Relaxed structures from a DFT study of Co(PF3)3 adsorbed on Co/Si-terminated CoSi2(110)

They can include metastable forms and reference structures, such as a clean host or a free molecule. Learned potentials proposed many of the starting structures, and made any amorphous part.

A slab (Co41F9P3Si80), relaxed in rev-vdW-DF2 with the first 72 atoms held:
133
Lattice="13.1029 0 0 -4.3676 12.3535 0 0 0 25" pbc="T T F"
Co 0 0 6
Co 6.551 0 6
Si 2.184 0.772 6
Si 8.735 0.772 6
Si 0 2.316 6
Si 6.551 2.316 6
Co 2.184 3.088 6
Co 8.735 3.088 6
Si 4.368 3.861 6
Si 10.919 3.861 6
Si 2.184 5.405 6
Si 8.735 5.405 6
Co -2.184 6.177 6
Co 4.368 6.177 6
Si 0 6.949 6
Si 6.551 6.949 6
Si -2.184 8.493 6
Si 4.368 8.493 6
Co 0 9.265 6
Co 6.552 9.265 6
Si 2.184 10.037 6
Si 8.735 10.037 6
Si 0 11.581 6
Si 6.551 11.581 6
Co 3.276 0 7.891
Co 9.827 0 7.891
Si 5.46 0.772 7.891
Si 12.011 0.772 7.891
Si 3.276 2.316 7.891
Si 9.827 2.316 7.891
Co -1.092 3.088 7.891
Co 5.459 3.088 7.891
Si 1.092 3.861 7.891
Si 7.643 3.861 7.891
Si -1.092 5.405 7.891
Si 5.46 5.405 7.891
Co 1.092 6.177 7.891
Co 7.643 6.177 7.891
Si 3.276 6.949 7.891
Si 9.827 6.949 7.891
Si 1.092 8.493 7.891
Si 7.643 8.493 7.891
Co -3.276 9.265 7.891
Co 3.276 9.265 7.891
Si -1.092 10.037 7.891
Si 5.46 10.037 7.891
Si -3.276 11.581 7.891
Si 3.276 11.581 7.891
Co 0 0 9.783
Co 6.551 0 9.783
Si 2.184 0.772 9.783
Si 8.735 0.772 9.783
Si 0 2.316 9.783
Si 6.551 2.316 9.783
Co 2.184 3.088 9.783
Co 8.735 3.088 9.783
Si 4.368 3.861 9.783
Si 10.919 3.861 9.783
Si 2.184 5.405 9.783
Si 8.735 5.405 9.783
Co -2.184 6.177 9.783
Co 4.368 6.177 9.783
Si 0 6.949 9.783
Si 6.551 6.949 9.783
Si -2.184 8.493 9.783
Si 4.368 8.493 9.783
Co 0 9.265 9.783
Co 6.552 9.265 9.783
Si 2.184 10.037 9.783
Si 8.735 10.037 9.783
Si 0 11.581 9.783
Si 6.551 11.581 9.783
Co 5.462 3.091 11.626
Co 7.645 6.175 11.619
Co 3.273 9.267 11.645
Co 9.825 9.261 11.626
Co 3.263 0.009 11.683
Co 9.824 -0.001 11.668
Si 5.475 0.77 11.694
Si 12.024 0.751 11.692
Si 3.269 2.337 11.696
Si 9.807 2.327 11.697
Co -1.085 3.084 11.723
Si 1.116 3.855 11.692
Si 7.65 3.856 11.695
Si -1.109 5.42 11.697
Si 5.455 5.413 11.695
Co 1.092 6.18 11.668
Si 3.296 6.948 11.692
Si 9.833 6.944 11.695
Si 1.082 8.507 11.695
Si 7.634 8.494 11.695
Si -1.085 10.023 11.694
Si 5.467 10.018 11.692
Si -3.298 11.581 11.696
Si 3.259 11.586 11.695
Si 8.703 0.8 13.503
Si 0.03 2.295 13.515
Si 6.508 2.329 13.549
Si 4.406 3.845 13.538
Si 10.85 3.909 13.511
Si 2.236 5.386 13.477
Si -0.036 6.97 13.503
Si -2.21 8.53 13.549
Si 4.357 8.5 13.539
Si 2.2 10.026 13.549
Si 8.763 10.006 13.538
Si 6.587 11.538 13.476
Si 0.021 11.567 13.504
Si 2.206 0.756 13.561
Co 2.199 3.096 13.594
Co 8.708 3.101 13.576
Si 8.686 5.44 13.56
Co 4.389 6.184 13.569
Co 10.898 6.198 13.576
Si 6.6 6.914 13.553
Co 6.551 9.242 13.568
Co 0.004 9.265 13.576
Co 2.185 12.35 13.576
Co 8.733 12.336 13.594
Co 1.093 1.543 15.477
F 11.058 1.197 16.146
F 0.347 4.612 16.139
P 12.54 0.74 16.454
F 4.076 0.919 16.482
P 1.278 3.374 16.454
F -1.671 11.309 16.489
P 2.551 0.524 16.576
F 2.661 4.127 16.606
F 7.934 11.536 16.602
F 12.492 1.044 18.006
F 0.968 3.318 18.005
F 2.424 0.619 18.148

A slab (Co41F9P3Si80), relaxed in rev-vdW-DF2 with the first 72 atoms held:
133
Lattice="13.1029 0 0 -4.3676 12.3535 0 0 0 25" pbc="T T F"
Co 0 0 6
Co 6.551 0 6
Si 2.184 0.772 6
Si 8.735 0.772 6
Si 0 2.316 6
Si 6.551 2.316 6
Co 2.184 3.088 6
Co 8.735 3.088 6
Si 4.368 3.861 6
Si 10.919 3.861 6
Si 2.184 5.405 6
Si 8.735 5.405 6
Co -2.184 6.177 6
Co 4.368 6.177 6
Si 0 6.949 6
Si 6.551 6.949 6
Si -2.184 8.493 6
Si 4.368 8.493 6
Co 0 9.265 6
Co 6.552 9.265 6
Si 2.184 10.037 6
Si 8.735 10.037 6
Si 0 11.581 6
Si 6.551 11.581 6
Co 3.276 0 7.891
Co 9.827 0 7.891
Si 5.46 0.772 7.891
Si 12.011 0.772 7.891
Si 3.276 2.316 7.891
Si 9.827 2.316 7.891
Co -1.092 3.088 7.891
Co 5.459 3.088 7.891
Si 1.092 3.861 7.891
Si 7.643 3.861 7.891
Si -1.092 5.405 7.891
Si 5.46 5.405 7.891
Co 1.092 6.177 7.891
Co 7.643 6.177 7.891
Si 3.276 6.949 7.891
Si 9.827 6.949 7.891
Si 1.092 8.493 7.891
Si 7.643 8.493 7.891
Co -3.276 9.265 7.891
Co 3.276 9.265 7.891
Si -1.092 10.037 7.891
Si 5.46 10.037 7.891
Si -3.276 11.581 7.891
Si 3.276 11.581 7.891
Co 0 0 9.783
Co 6.551 0 9.783
Si 2.184 0.772 9.783
Si 8.735 0.772 9.783
Si 0 2.316 9.783
Si 6.551 2.316 9.783
Co 2.184 3.088 9.783
Co 8.735 3.088 9.783
Si 4.368 3.861 9.783
Si 10.919 3.861 9.783
Si 2.184 5.405 9.783
Si 8.735 5.405 9.783
Co -2.184 6.177 9.783
Co 4.368 6.177 9.783
Si 0 6.949 9.783
Si 6.551 6.949 9.783
Si -2.184 8.493 9.783
Si 4.368 8.493 9.783
Co 0 9.265 9.783
Co 6.552 9.265 9.783
Si 2.184 10.037 9.783
Si 8.735 10.037 9.783
Si 0 11.581 9.783
Si 6.551 11.581 9.783
Co 3.273 0.003 11.627
Co 9.824 -0.001 11.646
Co 5.46 3.085 11.633
Co -3.276 9.272 11.646
Co 3.28 9.263 11.634
Si 5.465 0.758 11.692
Si 12.02 0.755 11.696
Si 3.269 2.322 11.695
Si 9.801 2.32 11.698
Co 12.002 3.093 11.711
Si 7.655 3.837 11.7
Si 1.11 3.852 11.692
Si -1.102 5.423 11.688
Si 5.442 5.406 11.696
Co 1.097 6.178 11.661
Co 7.652 6.168 11.702
Si 3.294 6.946 11.696
Si 9.846 6.95 11.688
Si 1.089 8.512 11.692
Si 7.632 8.508 11.693
Si -1.077 10.04 11.694
Si 5.469 10.03 11.695
Si -3.284 11.595 11.696
Si 3.258 11.582 11.692
Si 8.715 0.763 13.501
Si 0.06 2.279 13.5
Si 6.53 2.31 13.513
Si 4.402 3.853 13.546
Si 10.901 3.874 13.532
Si 2.205 5.381 13.506
Si 8.739 5.395 13.543
Si -0.018 6.986 13.486
Si 6.51 6.984 13.503
Si -2.172 8.508 13.51
Si 2.216 10.018 13.546
Si 8.728 10.034 13.519
Si 6.551 11.597 13.534
Si 2.221 0.743 13.559
Co 2.206 3.079 13.574
Co 8.722 3.07 13.611
Co -2.178 6.198 13.575
Co 4.363 6.18 13.578
Si 4.338 8.512 13.555
Co 0.012 9.29 13.572
Co 6.541 9.279 13.575
Si -0.04 11.614 13.55
Co -4.358 12.345 13.578
Co 2.169 12.338 13.566
Co 9.829 4.619 15.491
F -0.172 5.256 16.218
F 9.107 7.693 16.223
F 9.352 1.555 16.478
F 7.29 2.829 16.52
P 8.855 3.057 16.482
P -1.479 4.433 16.541
P 8.899 6.164 16.549
F -0.805 3.004 16.646
F 7.32 6.177 16.655
F 8.998 3.242 18.058
F -1.518 4.749 18.085
F 9.202 6.258 18.093
